Relaxed structures from a DFT study of an O vacancy near the interface of Al2O3 on 4H-SiC(0001)

They can include metastable forms and reference structures, such as a clean host or a free molecule. Learned potentials proposed many of the starting structures, and made any amorphous part.

A periodic cell (Al100C150H8O161Si150, charge +1, net moment 1 μB), relaxed in HSE06:
569
Lattice="10.6706 11.0892 0 -11.5242 11.0892 0 0.2194 0.2714 24.2736" pbc="T T T"
C -3.351 11.885 0.123
C 7.74 11.883 0.128
C -0.758 3.095 0.216
C -3.774 3.753 0.216
C -4.601 6.666 0.216
C 0.435 8.245 0.232
C -5.51 9.629 0.181
C 5.582 9.643 0.244
C -1.207 14.182 0.222
C -4.22 14.836 0.207
C -7.243 15.528 0.174
C 3.86 15.539 0.193
C -5.056 17.759 0.205
C -0.004 19.301 0.202
C 0.047 0.093 0.292
C 1.288 5.282 0.345
C -7.665 7.515 0.283
C 3.443 7.579 0.266
C -2.43 8.917 0.283
C -8.518 10.475 0.28
C 2.575 10.52 0.268
C -0.382 11.195 0.34
C -6.355 12.609 0.324
C 4.749 12.619 0.334
C -2.863 20.003 0.266
C 2.209 2.339 0.374
C -1.633 5.996 0.422
C 1.785 13.452 0.381
C 0.857 16.337 0.371
C -2.074 17.072 0.425
Si 4.731 6.212 0.749
Si -2.485 2.52 0.789
Si -6.353 6.198 0.776
Si 1.72 7.053 0.848
Si -4.209 8.406 0.812
Si 6.88 8.415 0.807
Si -5.044 11.356 0.812
Si 6.053 11.358 0.832
Si -2.924 13.616 0.793
Si 0.456 1.84 0.89
Si -3.361 5.457 0.906
Si -7.179 9.211 0.908
Si 3.904 9.253 0.924
Si -10.235 9.899 0.889
Si 0.886 9.937 0.916
Si -2.107 10.69 0.887
Si 8.99 10.681 0.863
Si 0.031 12.952 0.893
Si -5.92 14.363 0.853
Si 5.185 14.367 0.856
Si -3.807 16.547 0.891
Si 1.269 18.114 0.868
Si 2.628 4.069 0.981
Si -0.385 4.758 1.046
Si -1.19 7.711 1.006
Si -8.039 12.161 0.988
Si 3.058 12.184 0.992
Si 2.207 15.162 1.012
Si -1.622 18.794 0.992
Si -0.825 15.84 1.059
C -2.493 2.529 2.722
C -6.358 6.233 2.711
C 4.727 6.24 2.693
C -4.195 8.443 2.724
C 6.903 8.441 2.725
C -5.059 11.39 2.728
C 6.042 11.4 2.746
C -2.929 13.616 2.724
C 0.488 1.809 2.78
C 2.61 4.039 2.832
C -3.362 5.479 2.788
C 1.76 6.99 2.76
C -7.209 9.21 2.78
C 3.885 9.233 2.802
C -10.188 9.928 2.779
C 0.916 9.939 2.796
C -2.084 10.673 2.774
C 9.019 10.672 2.76
C -8.057 12.152 2.829
C 3.044 12.164 2.837
C 0.061 12.904 2.785
C -5.926 14.365 2.752
C 5.18 14.369 2.758
C -3.8 16.568 2.781
C 1.321 18.065 2.775
C -1.648 18.8 2.846
C -0.374 4.754 2.876
C -1.213 7.715 2.853
C 2.188 15.127 2.855
C -0.811 15.838 2.888
Si -1.23 1.306 3.396
Si -2.096 4.241 3.428
Si -5.077 5.004 3.392
Si 3.045 5.772 3.406
Si -2.937 7.21 3.413
Si -5.915 7.954 3.366
Si 5.178 7.964 3.358
Si -8.914 8.697 3.413
Si 2.193 8.708 3.424
Si -0.798 9.452 3.429
Si -3.788 10.167 3.389
Si 7.312 10.167 3.385
Si -6.757 10.916 3.415
Si 4.343 10.929 3.43
Si -9.772 11.65 3.419
Si 1.33 11.663 3.429
Si -1.659 12.401 3.4
Si -4.636 13.123 3.366
Si 6.469 13.126 3.372
Si -7.618 13.888 3.428
Si 3.486 13.891 3.441
Si -2.535 15.331 3.429
Si -5.514 16.097 3.381
Si 2.619 16.859 3.418
Si -3.37 18.298 3.41
Si -1.23 20.534 3.421
Si 0.91 3.518 3.455
Si 0.071 6.49 3.456
Si 0.481 14.611 3.466
Si -0.37 17.575 3.463
C -1.228 1.306 5.295
C 0.912 3.514 5.33
C -2.087 4.251 5.314
C -5.075 5.004 5.289
C 3.043 5.75 5.301
C 0.063 6.479 5.332
C -2.938 7.216 5.302
C -5.921 7.954 5.273
C 5.174 7.956 5.271
C -8.909 8.692 5.305
C 2.188 8.694 5.314
C -0.798 9.446 5.312
C -3.79 10.167 5.284
C 7.309 10.167 5.284
C -6.772 10.912 5.3
C 4.327 10.919 5.313
C -9.766 11.648 5.305
C 1.333 11.654 5.314
C -1.656 12.397 5.297
C -4.644 13.124 5.273
C 6.458 13.128 5.279
C -7.626 13.874 5.311
C 3.476 13.877 5.322
C 0.484 14.606 5.339
C -2.521 15.34 5.316
C -5.508 16.094 5.281
C 2.618 16.84 5.31
C -0.37 17.567 5.337
C -3.368 18.304 5.303
C -1.227 20.532 5.308
Si 0.48 1.788 5.933
Si 2.62 4.02 5.932
Si -0.375 4.748 5.939
Si -3.367 5.491 5.923
Si -6.346 6.236 5.925
Si 4.749 6.239 5.921
Si 1.767 6.972 5.947
Si -1.228 7.716 5.927
Si -4.22 8.447 5.919
Si 6.875 8.447 5.92
Si -7.199 9.185 5.922
Si 3.9 9.188 5.927
Si -10.189 9.922 5.931
Si 0.91 9.926 5.936
Si -2.087 10.671 5.921
Si 9.011 10.669 5.92
Si -5.066 11.4 5.913
Si 6.034 11.402 5.918
Si -8.056 12.143 5.921
Si 3.043 12.147 5.932
Si 0.052 12.88 5.94
Si -2.947 13.618 5.926
Si 8.155 13.617 5.926
Si -5.914 14.367 5.913
Si 5.188 14.367 5.922
Si 2.194 15.11 5.94
Si -0.808 15.838 5.944
Si -3.799 16.582 5.922
Si 1.336 18.06 5.946
Si -1.66 18.804 5.929
C 0.484 1.782 7.815
C 2.619 4.012 7.818
C -0.376 4.744 7.821
C -3.359 5.493 7.804
C 4.749 6.235 7.812
C 1.764 6.958 7.832
C -1.229 7.713 7.804
C -4.224 8.444 7.805
C 6.87 8.447 7.81
C -7.205 9.183 7.816
C 3.894 9.186 7.823
C 0.912 9.914 7.818
C -2.089 10.668 7.805
C 9.009 10.667 7.805
C -5.075 11.394 7.798
C 6.022 11.395 7.805
C -8.056 12.141 7.803
C 3.039 12.143 7.814
C 0.055 12.874 7.821
C -2.951 13.615 7.814
C 8.148 13.615 7.814
C -5.91 14.367 7.801
C 5.187 14.366 7.81
C 2.191 15.102 7.824
C -0.807 15.833 7.826
C -3.789 16.585 7.804
C 4.324 17.321 7.813
C 1.334 18.047 7.83
C -1.658 18.803 7.806
C 0.485 21.001 7.815
Si -0.81 3.008 8.428
Si -1.655 5.993 8.44
Si -4.636 6.717 8.449
Si 0.477 8.186 8.45
Si -2.518 8.939 8.435
Si 8.577 8.939 8.437
Si -8.485 10.421 8.448
Si -0.372 11.141 8.433
Si -3.381 11.886 8.438
Si 7.716 11.885 8.438
Si -6.345 12.637 8.418
Si 4.752 12.637 8.426
Si -9.328 13.372 8.439
Si 1.766 13.375 8.445
Si -1.24 14.099 8.435
Si -7.194 15.595 8.433
Si 3.903 15.593 8.44
Si -2.085 17.083 8.443
Si -0.798 22.228 8.433
Si 1.331 5.232 8.457
Si 3.469 7.463 8.458
Si -5.498 9.671 8.454
Si 5.598 9.674 8.468
Si 2.613 10.422 8.454
Si -4.209 14.875 8.451
Si 6.888 14.873 8.454
Si 0.902 16.321 8.46
Si -5.064 17.808 8.453
Si 3.04 18.547 8.452
Si 0.048 19.276 8.451
C -0.825 2.987 10.304
C -1.642 6.004 10.312
C -4.633 6.708 10.331
C 0.483 8.17 10.344
C -2.524 8.942 10.313
C 8.57 8.941 10.314
C -0.369 11.123 10.315
C -3.403 11.875 10.337
C 7.691 11.873 10.334
C -6.345 12.646 10.29
C 4.747 12.646 10.3
C -9.323 13.373 10.348
C -1.254 14.08 10.314
C -7.192 15.585 10.326
C 3.903 15.583 10.336
C -2.068 17.095 10.316
C -5.06 17.801 10.336
C 3.029 18.539 10.348
C 0.056 19.259 10.347
C -0.795 22.21 10.318
C 1.326 5.21 10.365
C 3.458 7.458 10.359
C -5.509 9.662 10.36
C 5.584 9.669 10.385
C -8.486 10.431 10.353
C 2.607 10.431 10.358
C 1.769 13.377 10.352
C -4.198 14.893 10.367
C 6.896 14.888 10.372
C 0.898 16.299 10.367
Si 0.477 1.767 10.893
Si 2.629 4.007 10.931
Si -0.415 4.723 10.936
Si 4.764 6.227 10.941
Si -1.241 7.724 10.95
Si -7.217 9.172 10.947
Si -2.095 10.659 10.899
Si 8.999 10.656 10.899
Si -8.033 12.16 10.948
Si 0.047 12.857 10.896
Si -2.967 13.597 10.895
Si 8.133 13.591 10.884
Si -5.897 14.362 10.907
Si 5.194 14.358 10.919
Si 2.199 15.097 10.941
Si -0.841 15.817 10.943
Si 4.337 17.316 10.939
Si -3.317 5.546 11.022
Si 1.754 6.927 10.958
Si -4.224 8.424 10.987
Si 6.874 8.427 10.999
Si 3.874 9.183 10.974
Si 0.906 9.889 10.95
Si -5.119 11.39 10.973
Si 5.978 11.399 10.986
Si 3.054 12.161 10.951
Si -3.741 16.639 11.03
Si 1.326 18.015 10.961
Si -1.669 18.815 10.954
Si 0.484 20.977 10.954
H 0.504 1.726 12.369
H 4.735 6.192 12.432
H 0.079 12.803 12.371
H 4.309 17.288 12.43
O -0.555 4.626 12.515
O -1.999 10.726 12.54
O 9.068 10.715 12.534
O 8.014 13.508 12.549
O -0.963 15.733 12.525
O 2.791 4.011 12.609
O 1.843 6.882 12.621
O -1.356 7.888 12.606
O -4.193 8.282 12.585
O 6.906 8.289 12.597
O -7.329 9.261 12.599
O 3.738 9.301 12.634
O 0.887 9.695 12.596
O -5.34 11.446 12.609
O 5.76 11.499 12.633
O -7.884 12.249 12.63
O 3.178 12.254 12.63
O -3.082 13.526 12.561
O -5.897 14.279 12.579
O 5.183 14.26 12.597
O 2.358 15.099 12.624
O 1.41 17.96 12.624
O -1.784 18.98 12.609
O 0.474 20.778 12.601
O -3.126 5.707 12.653
O -3.542 16.804 12.658
Al -3.004 7.392 13.529
Al -6.849 10.828 13.464
Al 4.23 10.898 13.525
Al -7.475 13.991 13.52
Al 3.609 13.983 13.539
Al -3.426 18.497 13.548
Al -1.768 4.02 13.633
Al 2.042 8.489 13.644
Al -0.968 9.424 13.661
Al 6.464 13.347 13.696
Al -4.618 13.422 13.735
Al -2.162 15.137 13.659
Al 1.59 19.551 13.661
Al -1.382 20.494 13.68
Al -1.961 12.101 13.767
Al 9.124 12.082 13.76
Al 2.547 5.385 13.918
Al 2.131 16.477 13.928
O -0.788 2.564 14.141
O -1.187 13.662 14.135
O 10.449 11.069 14.423
O -0.675 11.063 14.488
O -3.399 3.699 14.552
O -2.429 8.863 14.596
O -8.368 10.09 14.6
O -3.565 12.089 14.608
O 7.516 12.063 14.607
O 4.624 12.925 14.625
O -6.375 13.031 14.621
O -3.783 14.831 14.583
O -2.839 19.97 14.619
O 3.933 4.36 14.702
O 2.831 7.046 14.739
O 0.486 8.799 14.748
O 2.703 10.1 14.666
O 3.501 15.43 14.73
O 2.459 18.131 14.718
O 0.051 19.84 14.758
O 1.25 4.477 14.911
Al 1.042 10.937 14.931
Al -10.03 10.952 14.854
O -9.529 12.665 14.905
O -1.382 5.17 15.011
O 1.537 12.648 14.987
O 0.848 15.591 14.957
Al 0.691 2.71 15.059
Al 0.281 13.847 15.059
O -1.75 16.248 15.063
O -3.494 6.775 15.237
O -5.958 10.484 15.163
O 5.094 10.477 15.215
O -3.886 17.877 15.238
Al -3.186 5.064 15.669
Al -3.553 16.197 15.712
Al -4.403 11.171 15.8
Al 6.668 11.161 15.811
Al 0.104 5.412 15.897
Al -0.279 16.533 15.976
Al -7.286 9.585 16.066
Al 3.765 9.565 16.128
Al -2.994 8.33 16.18
Al -6.777 12.399 16.21
Al -3.386 19.445 16.221
Al 4.267 12.341 16.266
Al -7.082 15.401 16.38
Al 3.981 15.403 16.42
Al 2.796 7.088 16.498
Al 0.377 8.572 16.518
Al 2.41 18.21 16.473
O -0.18 2.261 16.632
O 0.88 6.836 16.579
O -10.54 10.564 16.607
O 0.541 17.947 16.596
Al -0.078 19.664 16.59
O 0.582 10.572 16.728
O -0.56 13.493 16.65
O -6.555 7.98 16.825
O 4.477 7.952 16.805
O -8.785 8.828 16.848
O -5.315 15.422 16.76
O 5.765 15.412 16.75
O -3.73 9.983 16.926
O 7.345 9.985 16.918
O -5.128 12.442 16.901
O 5.934 12.437 16.903
O 2.246 8.787 16.953
O -7.64 11.084 17.037
O -1.408 8.499 17.074
O -7.492 13.787 17.105
O 3.582 13.778 17.128
O 3.217 5.431 17.199
O 3.462 11.003 17.189
O -1.839 19.505 17.162
O -2.271 4.944 17.276
O -2.653 16.143 17.327
O 2.816 16.583 17.262
Al 0.215 0.821 17.541
O 0.32 4.568 17.498
Al -0.091 12.065 17.525
Al -1.085 3.454 17.719
O -3.787 7.421 17.733
Al -4.701 14.011 17.705
Al 6.401 13.995 17.689
O -0.089 15.787 17.65
O -4.275 18.518 17.703
Al -1.502 14.665 17.763
Al -9.2 10.355 17.853
Al 1.887 10.251 18.102
O 8.075 13.627 18.085
O -3.01 13.714 18.096
Al -5.48 7.724 18.21
Al 5.587 7.758 18.169
Al 1.876 4.89 18.271
Al -2.506 6.331 18.307
O -9.714 12.067 18.362
Al 1.446 16.243 18.422
Al -2.929 17.554 18.361
O -1.406 11.276 18.461
O 1.419 12.107 18.464
Al -8.259 13.046 18.522
Al -1.286 9.48 18.587
O 9.65 11.174 18.575
Al 2.836 13.156 18.6
O 0.139 20.111 18.64
O 0.424 8.963 18.723
Al -4.005 10.267 18.715
Al 7.069 10.266 18.706
O -5.531 9.406 18.945
O 5.476 9.442 18.88
Al -1.65 20.129 19.005
O 2.357 3.389 19.147
O 1.933 14.618 19.196
O -0.516 2.624 19.285
O -1.126 6.843 19.294
O -8.393 9.935 19.336
O -0.906 13.707 19.25
Al 8.699 12.494 19.42
Al -2.391 12.57 19.395
O -5.405 14.52 19.368
O 5.716 14.52 19.357
O -1.747 18.298 19.428
O 1.577 6.076 19.522
O -5.773 6.433 19.527
O 5.224 6.456 19.472
O -4.114 11.849 19.531
O -6.913 12.207 19.473
O 4.154 12.274 19.529
O -2.748 9.335 19.583
O 8.155 9.282 19.633
O 6.9 11.861 19.571
Al 0.5 7.462 19.67
O 2.633 9.93 19.663
Al -6.795 10.404 19.699
Al 4.255 10.473 19.671
O 1.269 17.513 19.689
O -3.051 5.488 19.75
O -3.491 16.622 19.761
Al -5.141 16.197 19.944
Al 1.347 19.482 19.854
Al -4.697 5.076 19.967
Al 0.984 2.818 20.147
Al 0.566 13.957 20.135
Al -5.664 13.123 20.48
Al 5.495 13.122 20.467
O -7.725 8.116 20.639
Al -1.736 6.16 20.88
Al -2.155 17.381 20.934
Al 4.266 6.849 20.996
O -10.047 12.42 21.048
O -1.354 20.734 20.988
Al -6.673 6.893 21.103
O 2.69 7.622 21.1
O -0.694 9.73 21.126
O 1.077 12.525 21.107
O 0.764 4.179 21.229
O -1.909 12.22 21.183
O 9.125 12.156 21.218
O 0.234 15.295 21.202
Al 1.73 5.882 21.424
O 0.077 7.098 21.446
Al -2.467 9.195 21.418
Al 8.43 9.178 21.447
O 4.412 10.142 21.396
Al 1.063 16.914 21.439
O 3.513 5.295 21.544
O -6.577 10.298 21.455
Al 10.683 11.31 21.512
O 0.933 20.164 21.531
O -2.756 7.388 21.633
Al -0.34 11.444 21.556
O -7.112 13.553 21.629
O 4.011 13.672 21.627
O 2.997 16.561 21.62
O -0.543 17.928 21.734
O -3.318 18.476 21.726
O -4.619 5.14 21.797
O 5.58 7.746 21.796
O -5.329 7.864 21.838
O -4.327 13.392 21.776
O 6.779 13.415 21.795
O -5.112 16.169 21.778
Al 2.794 9.309 21.851
O -3.788 10.318 21.937
O -1.797 4.703 22.003
O 7.117 10.274 22.015
O -2.301 15.778 21.997
Al -8.079 9.316 22.066
Al -8.599 12.501 22.15
Al 2.583 12.581 22.151
Al 7.748 11.942 22.397
Al -3.269 12.007 22.381
Al -3.421 3.932 22.532
Al -5.32 9.576 22.491
Al -3.878 15.023 22.51
Al -4.728 17.829 22.542
Al -0.474 19.617 22.517
Al -4.163 6.793 22.558
Al 0.022 8.727 22.596
Al 5.514 9.451 22.594
Al -7.518 15.071 22.635
Al 3.525 15.174 22.647
Al -0.176 4.217 22.735
Al -0.704 15.352 22.747
O 2.727 11.036 23.048
O -7.53 8.043 23.138
O -8.346 10.944 23.05
O -2.201 20.243 23.138
O 2.598 2.816 23.186
O 1.192 5.423 23.189
O 3.735 8.512 23.231
O -1.762 9.093 23.161
O -11.122 11.449 23.152
O -0.106 11.36 23.205
O 2.187 13.951 23.201
O 0.791 16.384 23.232
H -6.16 12.858 23.505
H 4.948 12.877 23.515
H -1.368 6.321 23.607
H -1.802 17.401 23.611
